Relaxed surfaces of CsAuUSe3 (Cmcm)

Miller indices refer to the conventional cell with roughly a = 4.3 Å, b = 15.3 Å, c = 10.8 Å. A slab's termination, or an adsorbate's site, needn't be the most stable one. Unless it was free, the lattice is the bulk crystal's, which may come from another functional.

A (130) slab (8 Au, 8 Cs, 24 Se and 8 U atoms, net moment 16 μB), relaxed in r2SCAN+rVV10:
48
Lattice="10.0896 0 0 0 10.759 0 0 0 28.6099" pbc="T T F"
Cs 0.53 2.69 8.561
Se 4.194 2.69 8.76
Au 6.83 2.69 8.755
Se 7.642 0.37 8.952
Se 7.642 5.01 8.952
U 4.998 0.055 9.597
U 4.998 5.324 9.597
Se 5.641 8.069 9.692
Se 2.18 5.788 9.842
Se 2.18 10.35 9.842
Cs 9.353 8.069 9.9
Au 3.139 8.069 10.468
Au 4.145 2.69 11.511
Cs 8.084 2.69 12.008
Se 1.558 2.69 12.075
Se 5.134 0.472 12.363
Se 5.134 4.907 12.363
U 2.292 5.386 12.69
U 2.292 10.753 12.69
Se 9.571 5.848 13.077
Se 9.571 10.291 13.077
Se 3.054 8.069 13.219
Cs 6.672 8.069 13.278
Au 0.473 8.069 13.849
Au 1.513 2.69 14.761
Cs 5.404 2.69 15.332
Se 9.022 2.69 15.391
Se 2.505 0.468 15.533
Se 2.505 4.911 15.533
U 9.784 0.006 15.92
U 9.784 5.373 15.92
Se 6.941 5.852 16.247
Se 6.941 10.287 16.247
Se 0.428 8.069 16.535
Cs 3.992 8.069 16.602
Au 7.931 8.069 17.099
Au 8.937 2.69 18.142
Cs 2.723 2.69 18.71
Se 9.896 0.409 18.768
Se 9.896 4.971 18.768
Se 6.435 2.69 18.918
U 7.078 5.435 19.012
U 7.078 10.704 19.012
Se 4.434 5.749 19.657
Se 4.434 10.389 19.657
Au 5.246 8.069 19.855
Se 7.882 8.069 19.85
Cs 1.456 8.069 20.049

A (132) slab (8 Au, 8 Cs, 24 Se and 8 U atoms, net moment 16 μB), relaxed in r2SCAN+rVV10:
48
Lattice="10.0896 0 0 -4.8916 12.5962 0 0 0 29.1577" pbc="T T F"
Se 4.701 2.863 8.341
Se -1.678 5.041 9.372
Cs 1.927 4.985 9.395
Au 5.999 4.432 9.889
Se 0.231 8.106 10.193
U 4.694 1.384 10.516
U -2.419 7.34 10.549
Se 4.855 6.772 10.553
Se 1.975 1.35 11.032
Cs 3.239 10.033 10.955
Au -0.725 10.209 11.087
Se -3.296 10.07 11.241
Se 5.699 3.144 12.332
Cs -0.833 3.19 12.329
Se 0.319 12.014 12.462
Au 3.017 2.865 12.862
U 4.915 5.781 13.183
Se -2.357 6.349 13.199
U -2.607 12.053 13.188
Se 2.096 5.193 13.305
Au -3.309 8.71 13.569
Se 4.646 12.209 13.773
Cs 0.581 8.47 13.93
Se 4.158 8.439 14.07
Se 3.027 1.424 15.087
Cs 6.603 1.393 15.227
Se -2.354 10.251 15.384
Au 0.404 1.153 15.588
Se 5.089 4.671 15.852
Se -0.548 3.514 15.959
U 2.269 4.082 15.975
U 4.9 10.407 15.97
Au 4.168 6.999 16.296
Se 1.974 10.445 16.696
Cs -2.073 6.673 16.828
Se 1.485 6.719 16.826
Se -4.501 12.39 17.916
Se 5.209 8.514 18.126
Au 3.017 12.25 18.071
Cs -0.946 12.426 18.202
U -0.486 2.523 18.608
Se 2.329 3.091 18.605
U 2.491 8.479 18.642
Se 6.953 1.758 18.965
Au 1.185 5.431 19.269
Se -1.227 4.822 19.786
Cs 5.257 4.879 19.762
Se 2.483 7.001 20.816

A (152) slab (10 Au, 10 Cs, 30 Se and 10 U atoms, net moment 20 μB), relaxed in r2SCAN+rVV10:
60
Lattice="13.1045 0 0 -6.4343 11.8824 0 0 0 30.2133" pbc="T T F"
Se 3.711 2.958 8.438
Cs 1.146 5.388 8.703
Se 7.181 4.979 9.971
Au 4.623 4.721 10.099
Se 3.748 7.208 10.164
Se 0.135 2.23 10.463
U 2.866 1.838 10.673
U 6.547 7.482 10.736
Se -3.806 7.962 10.902
Se 5.834 10.334 10.947
Cs 10.437 4.529 11.098
Au -4.772 10.224 11.373
Cs -0.83 9.688 12.202
Se 0.314 6.25 12.341
Au 0.916 3.765 12.389
Se 3.698 3.719 12.451
U -0.279 0.563 12.828
Se 10.048 1.122 12.76
U 3.144 6.547 12.82
Se 2.693 0.085 12.864
Cs 7.145 3.358 13.238
Se 2.566 9.348 13.231
Au 5.248 9.276 13.326
Se 5.945 6.794 13.418
Cs -4.215 8.653 14.575
Se 0.3 2.7 14.698
Au 10.665 2.689 14.678
Se 10.049 5.172 14.682
Se 6.668 0.028 15.028
U -0.236 5.46 15.107
U 3.099 11.402 15.107
Se 5.965 10.892 15.185
Se 2.583 5.749 15.531
Se -0.772 8.221 15.516
Au 1.968 8.232 15.535
Cs 3.743 2.267 15.638
Se 6.688 4.127 16.795
Au 7.385 1.645 16.888
Se 10.067 1.573 16.982
Cs 5.488 7.563 16.976
Se -3.165 10.836 17.349
U 9.488 4.374 17.393
U -0.193 10.358 17.385
Se 2.585 9.799 17.454
Au -1.388 7.156 17.824
Se 8.935 7.202 17.762
Se -0.786 4.671 17.872
Cs 0.359 1.233 18.011
Au 4.3 0.697 18.84
Cs 2.196 6.391 19.116
Se 6.798 0.587 19.266
Se 3.334 2.959 19.311
U 6.085 3.439 19.477
U -3.338 9.083 19.541
Se -0.607 8.69 19.75
Se 8.885 3.713 20.05
Au 8.01 6.2 20.114
Se 5.451 5.942 20.242
Cs -1.618 5.532 21.511
Se -4.183 7.963 21.775
